Relaxed structures from a DFT study of a regular In-O bond near the interface of amorphous Al2O3 on bixbyite In2O3(001)

They can include metastable forms and reference structures, such as a clean host or a free molecule. Learned potentials proposed many of the starting structures, and made any amorphous part.

A reaction's end (Al44H2In48O138), relaxed in r2SCAN:
232
Lattice="10.1571 0 0 0 10.1571 0 0 0 26.5713" pbc="T T T"
O 6.449 3.985 0.167
O 1.958 4.525 0.272
O 3.769 9.511 0.442
In 2.639 7.756 0.981
In 7.868 2.692 1.129
In 0.074 4.965 1.086
In 7.589 7.76 1.136
In 0.199 9.843 1.074
In 5.274 0.589 1.263
In 2.688 2.794 1.251
In 5.344 5.415 1.281
O 9.302 1.249 2.106
O 6.287 9.098 2.128
O 1.179 6.442 2.154
O 4.178 4.035 2.252
O 3.994 6.788 2.345
O 1.681 9.172 2.441
O 8.726 4.142 2.489
O 6.785 6.348 2.533
O 9.051 8.662 2.47
O 3.643 1.351 2.567
O 6.489 1.739 2.641
O 1.349 3.644 2.687
In 7.811 0.122 3.332
In 2.64 5.248 3.334
In 9.96 2.679 3.695
In 0.457 7.77 3.667
In 5.503 7.765 3.674
In 4.9 2.679 3.784
In 2.644 0.158 4.005
In 7.777 5.23 4.07
O 1.332 1.709 4.844
O 6.429 3.683 4.837
O 9.089 6.814 4.814
O 3.986 8.727 4.765
O 8.726 1.272 4.878
O 3.64 4.143 4.925
O 1.712 6.362 4.892
O 6.774 9.192 4.859
O 6.302 6.442 5.245
O 1.234 9.114 5.229
O 4.08 1.336 5.295
O 9.192 4.036 5.27
In 0.138 0.5 6.237
In 2.67 2.708 6.242
In 7.762 2.698 6.242
In 0.142 5.589 6.236
In 2.657 7.781 6.229
In 7.737 7.781 6.222
In 5.213 9.967 6.219
In 5.206 4.903 6.255
O 6.323 1.364 7.191
O 1.252 4.051 7.218
O 4.084 6.444 7.208
O 9.167 9.121 7.186
O 1.703 1.283 7.595
O 6.786 4.128 7.568
O 8.716 6.362 7.563
O 6.395 8.752 7.633
O 3.628 9.208 7.554
O 9.102 1.73 7.653
O 4.011 3.666 7.687
O 1.323 6.819 7.661
In 7.739 0.168 8.415
In 2.669 5.246 8.448
In 0.487 2.704 8.777
In 5.559 2.705 8.789
In 4.85 7.796 8.764
In 9.936 7.788 8.773
In 2.666 0.167 9.118
In 7.757 5.249 9.104
O 6.405 6.83 9.845
O 4.003 1.734 9.938
O 9.104 3.666 9.876
O 1.317 8.76 9.898
O 8.71 9.217 9.947
O 6.779 1.283 9.953
O 1.703 4.128 9.995
O 3.622 6.385 9.975
O 6.358 4.067 10.314
O 9.182 6.438 10.341
O 4.078 9.154 10.328
O 1.24 1.365 10.368
In 5.182 0.534 11.339
In 7.774 2.713 11.29
In 0.128 4.881 11.312
In 5.239 5.61 11.29
In 2.671 7.823 11.312
In 7.716 7.796 11.291
In 0.109 9.998 11.318
In 2.67 2.682 11.358
O 4.13 4.035 12.175
O 6.272 9.136 12.244
O 1.224 6.431 12.346
O 9.167 1.373 12.386
O 6.412 1.817 12.646
O 8.742 4.12 12.647
O 6.793 6.369 12.615
O 4.02 6.878 12.692
O 9.085 8.77 12.654
O 1.673 9.192 12.673
O 1.347 3.65 12.761
O 3.616 1.304 12.853
In 7.662 0.134 13.444
In 2.724 5.271 13.385
In 0.393 7.741 13.81
In 4.916 2.739 13.87
In 9.982 2.729 13.929
In 5.508 7.747 13.942
In 7.864 5.314 14.159
In 2.561 0.063 14.293
O 3.811 4.248 14.816
O 8.912 6.987 14.883
O 6.973 8.963 14.899
O 4.153 9.036 15.014
O 1.062 1.415 15.087
O 6.714 3.572 15.094
O 8.679 1.129 15.21
O 5.8 1.238 15.211
O 2.134 6.292 15.245
O 9.338 4.172 15.343
O 6.097 6.148 15.263
O 1.105 8.905 15.453
Al 7.249 2.002 15.794
Al 7.999 8.08 15.961
Al 4.779 0.131 16.1
Al 10.137 0.179 16.101
O 3.345 1.164 16.271
Al 6.031 4.742 16.267
Al 3.057 4.934 16.286
O 1.601 3.874 16.422
Al 1.918 2.094 16.729
Al 0.058 4.782 16.725
Al 1.683 7.317 16.664
O 9.138 9.067 16.933
O 4.633 4.091 17.123
O 0.124 6.514 17.202
O 7.468 4.875 17.398
O 7.066 7.601 17.367
O 0.633 1.083 17.537
O 7.307 2.059 17.561
O 2.864 6.13 17.636
O 5.581 9.891 17.593
O 1.476 8.511 18.026
O 9.77 3.942 18.321
Al 8.008 3.471 18.416
Al 7.598 6.318 18.408
Al 9.878 8.132 18.363
O 2.456 2.777 18.471
Al 4.177 3.197 18.562
Al 5.862 8.294 18.587
Al 6.52 0.809 18.721
O 4.151 7.997 18.991
Al 0.767 0.707 19.274
O 5.021 1.812 19.38
Al 1.102 3.592 19.355
Al 3.37 6.222 19.397
O 6.217 6.591 19.409
Al 2.606 8.718 19.359
O 8.914 6.946 19.45
O 6.829 9.404 19.607
O 9.755 9.532 19.61
O 6.942 3.907 19.726
O 4.296 4.563 19.659
O 2.467 0.271 19.768
O 7.73 1.444 20.042
O 0.312 2.195 20.169
O 1.89 4.878 20.261
O 2.113 7.325 20.304
Al 5.954 5.311 20.601
Al 8.255 9.831 20.659
Al 3.939 1.016 20.776
Al 6.499 2.564 20.916
O 4.295 6.262 21.218
Al 8.584 6.776 21.252
Al 3.7 4.246 21.423
O 3.11 2.481 21.515
Al 9.274 2.268 21.56
Al 1.676 6.169 21.644
O 5.542 1.228 21.733
O 7.325 5.672 21.737
O 5.459 3.944 21.792
O 7.925 8.367 21.791
O 3.75 9.501 21.779
O 9.201 0.537 22.009
O 10.067 6.117 22.007
O 7.768 2.94 22.112
Al 4.005 7.723 22.195
O 0.16 3.389 22.505
O 2.507 4.679 22.701
Al 1.84 2.86 22.82
O 2.416 7.356 22.87
O 1.518 0.977 22.96
Al 6.95 4.233 23.087
Al 2.961 10.155 23.218
Al 6.965 8.307 23.324
Al 0.022 0.087 23.401
Al 9.972 4.956 23.405
Al 5.753 1.196 23.474
O 5.246 7.744 23.475
O 6.967 10.057 23.925
O 0.127 8.583 23.96
O 4.141 0.911 24.146
O 6.176 2.736 24.173
O 8.446 4.68 24.172
O 6.138 5.393 24.163
O 7.953 7.398 24.443
Al 1.771 7.706 24.548
O 1.663 3.158 24.604
O 0.869 5.88 24.565
O 2.515 9.353 24.673
O 9.505 1.075 24.775
Al 4.838 6.331 24.894
Al 2.334 4.87 25.154
O 4.114 4.573 25.296
Al 7.502 5.814 25.251
Al 7.941 0.379 25.369
Al 9.458 7.791 25.399
O 3.154 6.814 25.457
Al 0.466 2.271 25.576
Al 5.269 3.255 25.587
H 6.004 9.101 25.638
Al 3.205 0.485 25.774
H 5.378 8.945 26.007
O 6.035 6.671 26.302
O 0.883 8.077 26.331
O 8.624 9.169 26.309
O 4.208 2.003 26.447
O 1.576 1.188 26.537
O 6.949 1.183 26.521
O 8.797 6.354 26.543
O 9.584 3.238 26.564

A reaction's end (Al44H2In48O138), relaxed in r2SCAN:
232
Lattice="10.1571 0 0 0 10.1571 0 0 0 26.5713" pbc="T T T"
O 6.45 3.986 0.159
O 1.959 4.526 0.265
O 3.771 9.512 0.434
In 2.641 7.757 0.974
In 7.869 2.693 1.121
In 0.075 4.966 1.079
In 7.589 7.761 1.129
In 0.2 9.843 1.067
In 2.689 2.794 1.244
In 5.275 0.591 1.256
In 5.345 5.416 1.274
O 9.303 1.25 2.098
O 1.18 6.442 2.147
O 6.287 9.099 2.12
O 4.179 4.035 2.245
O 3.995 6.789 2.337
O 1.682 9.173 2.433
O 8.727 4.143 2.481
O 6.786 6.349 2.525
O 9.052 8.663 2.463
O 3.644 1.352 2.56
O 6.49 1.74 2.633
O 1.35 3.645 2.68
In 7.811 0.123 3.324
In 2.641 5.249 3.327
In 9.961 2.68 3.688
In 0.458 7.771 3.66
In 5.505 7.766 3.667
In 4.901 2.68 3.776
In 2.646 0.159 3.997
In 7.778 5.231 4.062
O 1.333 1.71 4.837
O 6.43 3.684 4.83
O 9.09 6.815 4.806
O 3.987 8.727 4.757
O 8.727 1.273 4.87
O 3.641 4.144 4.917
O 1.712 6.362 4.885
O 6.775 9.193 4.852
O 6.303 6.442 5.237
O 1.235 9.115 5.222
O 4.082 1.337 5.287
O 9.193 4.036 5.263
In 0.139 0.5 6.229
In 2.67 2.708 6.234
In 7.763 2.698 6.234
In 5.207 4.904 6.248
In 0.143 5.589 6.229
In 2.658 7.781 6.222
In 7.738 7.782 6.215
In 5.214 9.967 6.212
O 6.324 1.364 7.183
O 1.253 4.051 7.21
O 4.085 6.444 7.201
O 9.168 9.122 7.179
O 3.628 9.209 7.547
O 1.704 1.283 7.587
O 9.102 1.731 7.645
O 6.786 4.128 7.561
O 8.717 6.363 7.555
O 6.396 8.753 7.626
O 4.012 3.667 7.68
O 1.324 6.82 7.653
In 7.74 0.168 8.407
In 2.67 5.246 8.44
In 0.488 2.704 8.769
In 5.559 2.706 8.781
In 4.851 7.796 8.757
In 9.936 7.788 8.766
In 2.666 0.168 9.111
In 7.758 5.249 9.096
O 6.406 6.83 9.837
O 6.78 1.283 9.946
O 4.004 1.734 9.931
O 9.104 3.667 9.869
O 1.317 8.761 9.891
O 8.71 9.217 9.939
O 1.704 4.129 9.987
O 3.623 6.385 9.967
O 6.358 4.067 10.307
O 9.183 6.438 10.334
O 4.078 9.154 10.321
O 1.24 1.365 10.361
In 5.183 0.534 11.332
In 7.775 2.714 11.282
In 0.129 4.881 11.305
In 5.24 5.61 11.283
In 2.671 7.823 11.304
In 7.716 7.796 11.283
In 0.109 9.998 11.31
In 2.67 2.682 11.35
O 4.131 4.035 12.167
O 6.273 9.136 12.237
O 1.224 6.431 12.339
O 9.167 1.373 12.378
O 6.413 1.817 12.639
O 8.743 4.121 12.64
O 6.793 6.369 12.607
O 9.086 8.77 12.647
O 4.02 6.878 12.685
O 1.674 9.192 12.665
O 3.617 1.304 12.845
O 1.347 3.65 12.753
In 7.663 0.134 13.436
In 2.725 5.271 13.378
In 0.393 7.741 13.802
In 4.917 2.739 13.862
In 9.982 2.729 13.921
In 5.508 7.747 13.934
In 7.865 5.315 14.151
In 2.562 0.063 14.286
O 3.811 4.248 14.809
O 8.912 6.987 14.875
O 6.973 8.963 14.891
O 4.154 9.036 15.007
O 1.063 1.415 15.079
O 6.715 3.572 15.087
O 8.68 1.129 15.203
O 5.801 1.238 15.204
O 2.134 6.292 15.237
O 9.338 4.172 15.335
O 6.098 6.148 15.255
O 1.106 8.905 15.446
Al 7.25 2.002 15.787
Al 8 8.08 15.954
Al 4.78 0.131 16.093
Al 10.137 0.179 16.093
O 3.346 1.163 16.263
Al 6.032 4.743 16.26
Al 3.058 4.934 16.279
O 1.602 3.874 16.414
Al 1.919 2.094 16.721
Al 0.058 4.783 16.717
Al 1.684 7.317 16.656
O 9.139 9.067 16.926
O 4.633 4.092 17.116
O 0.124 6.515 17.195
O 7.469 4.875 17.39
O 7.067 7.601 17.36
O 0.634 1.083 17.529
O 7.308 2.059 17.553
O 2.864 6.13 17.629
O 5.581 9.891 17.586
O 1.477 8.51 18.019
O 9.77 3.943 18.313
Al 8.008 3.471 18.409
Al 7.6 6.319 18.401
Al 9.879 8.132 18.355
O 2.457 2.777 18.463
Al 4.178 3.197 18.555
Al 5.862 8.293 18.58
Al 6.521 0.809 18.713
O 4.152 7.996 18.984
Al 0.768 0.707 19.267
Al 1.103 3.593 19.347
O 5.022 1.812 19.373
Al 3.366 6.219 19.39
O 6.22 6.592 19.402
O 8.916 6.947 19.443
Al 2.608 8.718 19.352
O 6.83 9.404 19.599
O 9.756 9.533 19.602
O 6.943 3.907 19.719
O 4.297 4.563 19.652
O 2.469 0.272 19.761
O 7.731 1.444 20.035
O 0.314 2.196 20.161
O 1.891 4.882 20.249
O 2.114 7.327 20.299
Al 5.955 5.312 20.594
Al 8.256 9.831 20.651
Al 3.94 1.016 20.768
Al 6.501 2.564 20.909
O 4.296 6.261 21.212
Al 8.585 6.776 21.245
Al 3.703 4.246 21.417
O 3.112 2.482 21.507
Al 9.275 2.268 21.552
Al 1.677 6.17 21.637
O 5.543 1.228 21.726
O 7.326 5.672 21.73
O 5.461 3.944 21.785
O 7.926 8.367 21.783
O 3.751 9.501 21.772
O 9.202 0.537 22.001
O 10.068 6.118 22
O 7.769 2.94 22.105
Al 4.006 7.723 22.187
O 0.161 3.389 22.497
O 2.507 4.68 22.691
Al 1.841 2.861 22.812
O 2.417 7.356 22.863
O 1.519 0.978 22.953
Al 6.952 4.234 23.08
Al 2.962 10.155 23.21
Al 6.966 8.308 23.316
Al 0.024 0.087 23.394
Al 9.973 4.956 23.398
Al 5.754 1.197 23.467
O 5.247 7.744 23.468
O 6.968 10.057 23.918
O 0.128 8.583 23.953
O 4.142 0.911 24.139
O 6.177 2.737 24.166
O 8.447 4.68 24.165
O 6.139 5.393 24.155
O 7.954 7.398 24.436
Al 1.772 7.707 24.541
O 1.664 3.159 24.596
O 0.87 5.88 24.558
O 2.516 9.354 24.666
O 9.506 1.076 24.767
Al 4.839 6.332 24.886
Al 2.335 4.871 25.147
Al 7.503 5.814 25.244
O 4.115 4.574 25.286
Al 7.942 0.379 25.362
Al 9.458 7.792 25.392
O 3.156 6.815 25.451
Al 0.467 2.272 25.568
Al 5.27 3.256 25.58
H 6.003 9.098 25.63
Al 3.206 0.486 25.767
H 5.375 8.95 25.997
O 6.036 6.672 26.295
O 0.884 8.078 26.324
O 8.624 9.17 26.301
O 4.209 2.005 26.44
O 1.577 1.19 26.53
O 6.95 1.184 26.513
O 8.798 6.355 26.535
O 9.585 3.239 26.556

A reaction's end (Al44H2In48O138), relaxed in r2SCAN:
232
Lattice="10.1571 0 0 0 10.1571 0 0 0 26.5713" pbc="T T T"
O 6.469 4.033 0.149
O 1.964 4.573 0.262
O 3.574 9.426 0.437
In 0.066 4.985 1.048
In 2.558 7.686 0.986
In 7.893 2.752 1.145
In 7.522 7.793 1.113
In 0.198 9.863 1.072
In 2.694 2.809 1.211
In 5.306 5.43 1.245
In 5.059 0.377 1.393
O 9.277 1.262 2.103
O 4.18 4.016 2.236
O 1.136 6.433 2.163
O 6.245 9.024 2.268
O 3.954 6.758 2.35
O 9.013 8.671 2.437
O 6.448 1.68 2.509
O 8.752 4.16 2.487
O 6.761 6.316 2.518
O 1.627 9.163 2.474
O 3.576 1.334 2.59
O 1.358 3.626 2.67
In 7.78 0.112 3.337
In 2.624 5.226 3.335
In 4.9 2.66 3.747
In 9.967 2.673 3.688
In 5.481 7.693 3.729
In 0.414 7.771 3.668
In 2.604 0.135 4.038
In 7.769 5.224 4.056
O 6.428 3.65 4.804
O 9.068 6.811 4.814
O 3.967 8.706 4.774
O 8.712 1.267 4.866
O 1.315 1.702 4.857
O 3.64 4.123 4.913
O 1.692 6.351 4.886
O 6.771 9.187 4.906
O 4.08 1.323 5.281
O 9.183 4.029 5.26
O 6.305 6.409 5.264
O 1.207 9.097 5.253
In 0.119 0.495 6.245
In 2.669 2.694 6.237
In 7.755 2.687 6.234
In 0.133 5.577 6.232
In 2.642 7.763 6.233
In 7.731 7.777 6.239
In 5.205 9.958 6.227
In 5.196 4.873 6.25
O 6.316 1.358 7.194
O 1.25 4.04 7.209
O 4.079 6.427 7.2
O 9.16 9.115 7.199
O 1.699 1.274 7.593
O 6.781 4.118 7.556
O 8.714 6.353 7.561
O 3.619 9.196 7.553
O 9.093 1.726 7.65
O 4.006 3.651 7.684
O 1.315 6.804 7.663
O 6.388 8.745 7.652
In 7.731 0.161 8.419
In 2.666 5.236 8.443
In 0.485 2.698 8.772
In 5.557 2.697 8.788
In 4.843 7.784 8.763
In 9.934 7.782 8.775
In 2.664 0.161 9.115
In 7.753 5.242 9.098
O 6.404 6.821 9.842
O 4.002 1.728 9.934
O 9.102 3.663 9.867
O 1.316 8.756 9.894
O 8.71 9.214 9.949
O 6.778 1.279 9.954
O 1.7 4.122 9.988
O 3.619 6.378 9.969
O 6.356 4.061 10.306
O 9.179 6.433 10.336
O 4.077 9.149 10.325
O 1.239 1.362 10.364
In 5.181 0.531 11.337
In 7.775 2.712 11.284
In 0.128 4.879 11.304
In 5.241 5.607 11.286
In 2.671 7.821 11.306
In 7.716 7.794 11.287
In 0.11 9.995 11.315
In 2.669 2.678 11.352
O 4.131 4.032 12.163
O 6.274 9.135 12.239
O 1.224 6.431 12.334
O 9.169 1.373 12.378
O 6.414 1.817 12.64
O 8.743 4.121 12.639
O 6.795 6.368 12.609
O 4.023 6.878 12.685
O 9.089 8.768 12.651
O 1.678 9.193 12.666
O 3.62 1.305 12.847
O 1.347 3.65 12.751
In 7.667 0.137 13.435
In 2.725 5.271 13.371
In 0.401 7.741 13.804
In 4.92 2.742 13.862
In 9.983 2.732 13.921
In 5.51 7.75 13.936
In 7.87 5.32 14.151
In 2.566 0.066 14.286
O 3.816 4.255 14.8
O 8.917 6.992 14.874
O 6.977 8.971 14.889
O 4.159 9.04 15.009
O 1.069 1.422 15.077
O 6.723 3.579 15.085
O 8.686 1.137 15.2
O 5.806 1.246 15.205
O 2.134 6.302 15.225
O 9.348 4.182 15.331
O 6.1 6.153 15.253
O 1.113 8.914 15.442
Al 7.257 2.009 15.787
Al 8.01 8.092 15.948
Al 4.785 0.139 16.091
Al 10.146 0.191 16.092
O 3.35 1.171 16.259
Al 6.041 4.75 16.258
Al 3.067 4.944 16.269
O 1.612 3.885 16.405
Al 1.696 7.331 16.647
Al 1.927 2.105 16.718
Al 0.071 4.797 16.709
O 9.148 9.078 16.922
O 4.64 4.098 17.104
O 0.136 6.528 17.189
O 7.076 7.612 17.349
O 7.479 4.887 17.385
O 0.64 1.098 17.527
O 7.324 2.07 17.553
O 2.877 6.145 17.612
O 5.592 9.905 17.582
O 1.492 8.525 18.009
O 9.785 3.958 18.304
Al 9.895 8.145 18.349
Al 8.026 3.485 18.402
Al 7.615 6.333 18.39
O 2.466 2.792 18.456
Al 4.186 3.213 18.548
Al 5.877 8.307 18.571
Al 6.533 0.823 18.711
O 4.164 8.007 18.969
Al 0.777 0.726 19.266
Al 1.114 3.608 19.341
Al 2.623 8.736 19.342
O 5.035 1.829 19.36
Al 3.383 6.241 19.371
O 6.237 6.609 19.394
O 8.928 6.961 19.434
O 4.314 4.59 19.63
O 6.848 9.415 19.588
O 9.771 9.544 19.594
O 6.971 3.92 19.718
O 2.479 0.29 19.75
O 7.74 1.453 20.042
O 0.32 2.217 20.16
O 1.902 4.896 20.241
O 2.127 7.339 20.28
Al 5.975 5.328 20.579
Al 8.27 9.842 20.645
Al 3.952 1.043 20.751
Al 6.518 2.581 20.91
O 4.314 6.276 21.201
Al 8.589 6.793 21.235
Al 3.722 4.282 21.398
O 3.139 2.526 21.471
Al 9.291 2.279 21.564
Al 1.68 6.183 21.622
O 5.546 1.25 21.722
O 7.332 5.692 21.727
O 3.786 9.504 21.738
O 5.477 3.969 21.763
O 7.927 8.379 21.774
O 9.245 0.538 21.984
O 10.07 6.123 21.983
O 7.778 2.945 22.123
Al 4.012 7.733 22.172
O 0.18 3.398 22.512
O 2.534 4.707 22.682
Al 1.878 2.888 22.791
O 2.412 7.383 22.835
O 1.605 0.992 22.851
Al 6.927 4.255 23.079
Al 3.019 0 23.186
Al 0.15 0.069 23.313
Al 6.962 8.319 23.307
Al 9.956 4.969 23.387
Al 5.771 1.217 23.463
O 5.233 7.786 23.476
O 0.109 8.575 23.918
O 6.994 10.068 23.886
O 6.094 2.798 24.12
O 6.122 5.44 24.149
O 4.188 0.86 24.158
O 8.428 4.698 24.16
O 7.945 7.415 24.433
O 0.859 5.878 24.541
Al 1.753 7.718 24.513
O 1.741 3.165 24.586
O 2.455 9.389 24.618
O 9.672 1.087 24.66
Al 4.837 6.394 24.888
Al 2.358 4.909 25.14
Al 8.144 0.368 25.172
Al 7.488 5.831 25.243
O 4.138 4.615 25.37
O 3.128 6.815 25.397
Al 9.447 7.795 25.386
Al 0.522 2.302 25.549
Al 5.267 3.268 25.597
Al 3.205 0.456 25.759
O 7.285 1.484 26.167
O 6.013 6.761 26.295
O 0.862 8.064 26.298
O 8.647 9.219 26.273
H 6.571 0.758 26.412
O 1.587 1.212 26.54
O 4.231 1.98 26.455
O 9.622 3.252 26.538
O 8.768 6.378 26.538
H 5.958 9.911 26.466

A reaction's end (Al44H2In48O138), relaxed in HSE06:
232
Lattice="10.1571 0 0 0 10.1571 0 0 0 26.5713" pbc="T T T"
O 9.572 3.235 0.005
O 6.41 3.953 0.213
O 1.942 4.498 0.272
O 3.77 9.518 0.452
In 2.641 7.766 0.992
In 7.863 2.687 1.139
In 0.076 4.953 1.099
In 0.197 9.848 1.093
In 7.6 7.761 1.152
In 5.275 0.587 1.27
In 2.694 2.793 1.265
In 5.351 5.417 1.3
O 9.299 1.248 2.121
O 6.292 9.094 2.135
O 1.177 6.434 2.161
O 4.17 4.045 2.268
O 3.994 6.789 2.347
O 8.727 4.138 2.497
O 6.788 6.351 2.542
O 9.053 8.668 2.486
O 1.676 9.173 2.45
O 3.646 1.353 2.579
O 6.482 1.727 2.651
O 1.352 3.64 2.697
In 7.809 0.126 3.343
In 2.638 5.246 3.342
In 9.963 2.678 3.704
In 0.46 7.766 3.673
In 5.508 7.769 3.681
In 4.9 2.682 3.79
In 2.648 0.158 4.014
In 7.78 5.229 4.077
O 6.429 3.685 4.841
O 9.093 6.811 4.82
O 3.992 8.729 4.77
O 8.732 1.276 4.883
O 1.335 1.706 4.853
O 3.644 4.141 4.934
O 1.713 6.364 4.895
O 6.775 9.191 4.865
O 6.307 6.441 5.247
O 1.241 9.114 5.231
O 4.084 1.336 5.3
O 9.192 4.038 5.274
In 0.142 0.5 6.24
In 2.674 2.708 6.248
In 7.765 2.699 6.245
In 0.145 5.589 6.24
In 2.66 7.781 6.232
In 7.74 7.782 6.226
In 5.216 9.969 6.224
In 5.208 4.905 6.258
O 6.33 1.364 7.193
O 1.258 4.053 7.22
O 4.084 6.443 7.21
O 9.168 9.124 7.186
O 1.705 1.286 7.6
O 6.787 4.128 7.569
O 8.721 6.367 7.565
O 6.396 8.757 7.633
O 3.632 9.207 7.556
O 9.107 1.73 7.651
O 4.016 3.67 7.69
O 1.324 6.819 7.658
In 7.743 0.171 8.413
In 2.672 5.248 8.448
In 0.489 2.707 8.777
In 5.563 2.709 8.788
In 4.852 7.798 8.763
In 9.94 7.79 8.771
In 2.669 0.169 9.119
In 7.761 5.251 9.103
O 6.405 6.829 9.842
O 6.784 1.292 9.947
O 4.009 1.733 9.94
O 9.107 3.67 9.877
O 1.319 8.764 9.897
O 8.716 9.217 9.937
O 1.701 4.132 9.991
O 3.625 6.392 9.971
O 6.362 4.072 10.309
O 9.184 6.439 10.335
O 4.077 9.158 10.324
O 1.246 1.368 10.365
In 5.188 0.538 11.333
In 7.774 2.719 11.289
In 0.132 4.886 11.31
In 5.241 5.612 11.286
In 2.675 7.826 11.31
In 7.717 7.799 11.282
In 0.112 10.004 11.309
In 2.674 2.689 11.354
O 4.128 4.044 12.171
O 6.285 9.146 12.23
O 9.166 1.376 12.381
O 1.23 6.433 12.355
O 6.412 1.817 12.639
O 8.747 4.125 12.64
O 6.793 6.373 12.604
O 9.088 8.778 12.635
O 4.023 6.878 12.687
O 1.674 9.196 12.663
O 3.618 1.31 12.848
O 1.349 3.655 12.752
In 7.667 0.135 13.435
In 2.732 5.273 13.389
In 0.384 7.755 13.793
In 4.915 2.732 13.865
In 9.989 2.73 13.917
In 5.516 7.746 13.931
In 7.867 5.313 14.15
In 2.564 0.059 14.285
O 3.817 4.242 14.812
O 8.913 6.986 14.859
O 6.982 8.955 14.879
O 4.168 9.049 14.986
O 1.056 1.405 15.074
O 6.716 3.57 15.091
O 8.674 1.123 15.204
O 5.799 1.245 15.213
O 9.341 4.163 15.328
O 6.113 6.143 15.25
O 2.148 6.275 15.254
O 1.104 8.896 15.435
Al 7.251 2.001 15.794
Al 7.999 8.068 15.948
Al 4.78 0.132 16.091
Al 10.141 0.169 16.089
O 3.338 1.152 16.25
Al 6.028 4.739 16.257
Al 3.054 4.921 16.286
O 1.599 3.859 16.416
Al 1.918 2.081 16.72
Al 0.054 4.766 16.715
Al 1.673 7.287 16.669
O 9.142 9.055 16.917
O 4.631 4.092 17.122
O 0.11 6.497 17.188
O 7.46 4.875 17.398
O 7.067 7.602 17.362
O 0.641 1.067 17.527
O 7.305 2.057 17.563
O 2.851 6.112 17.642
O 5.574 9.893 17.59
O 1.468 8.487 18.024
O 9.764 3.933 18.311
Al 8 3.473 18.413
Al 7.596 6.32 18.404
Al 9.869 8.134 18.354
O 2.457 2.769 18.463
Al 4.174 3.199 18.562
Al 5.859 8.294 18.583
Al 6.512 0.812 18.723
O 4.148 7.987 18.981
Al 0.768 0.703 19.267
Al 1.101 3.587 19.344
O 5.014 1.811 19.383
Al 3.357 6.211 19.4
O 6.22 6.593 19.408
O 8.912 6.949 19.445
Al 2.605 8.707 19.352
O 6.827 9.407 19.599
O 9.749 9.535 19.597
O 6.942 3.903 19.728
O 4.297 4.561 19.659
O 2.464 0.258 19.765
O 7.723 1.441 20.051
O 0.307 2.192 20.157
O 1.889 4.881 20.241
O 2.121 7.325 20.311
Al 5.952 5.312 20.599
Al 8.254 9.831 20.653
Al 3.932 1.016 20.781
Al 6.493 2.567 20.921
O 4.289 6.257 21.216
Al 8.582 6.777 21.248
Al 3.698 4.244 21.417
O 3.103 2.481 21.513
Al 9.265 2.263 21.551
Al 1.681 6.163 21.644
O 5.531 1.235 21.739
O 7.324 5.673 21.733
O 5.457 3.948 21.792
O 7.921 8.368 21.788
O 3.745 9.505 21.788
O 9.207 0.534 22.006
O 10.069 6.119 22
O 7.762 2.938 22.117
Al 3.999 7.721 22.194
O 0.15 3.389 22.49
O 2.493 4.675 22.68
Al 1.828 2.864 22.812
O 2.417 7.351 22.875
O 1.518 0.98 22.971
Al 6.954 4.239 23.089
Al 2.962 0.003 23.226
Al 6.96 8.318 23.322
Al 0.022 0.094 23.408
Al 9.983 4.957 23.398
Al 5.746 1.207 23.479
O 5.248 7.74 23.466
O 6.96 10.065 23.932
O 0.134 8.593 23.974
O 4.137 0.917 24.155
O 6.17 2.742 24.184
O 8.452 4.703 24.165
O 6.145 5.395 24.173
O 7.956 7.428 24.448
O 1.639 3.17 24.594
O 0.879 5.881 24.561
Al 1.778 7.705 24.554
O 2.523 9.353 24.679
O 9.501 1.078 24.781
Al 4.837 6.321 24.905
Al 2.325 4.867 25.163
Al 7.513 5.848 25.237
O 4.105 4.572 25.283
Al 7.938 0.379 25.376
Al 9.464 7.811 25.411
O 3.157 6.813 25.474
Al 0.461 2.277 25.584
Al 5.258 3.255 25.597
H 5.998 9.096 25.635
Al 3.202 0.487 25.783
H 5.381 8.927 26.014
O 6.039 6.656 26.31
O 0.889 8.086 26.343
O 8.63 9.18 26.327
O 1.57 1.194 26.545
O 6.951 1.176 26.535
O 4.199 2.002 26.458
O 8.798 6.369 26.544
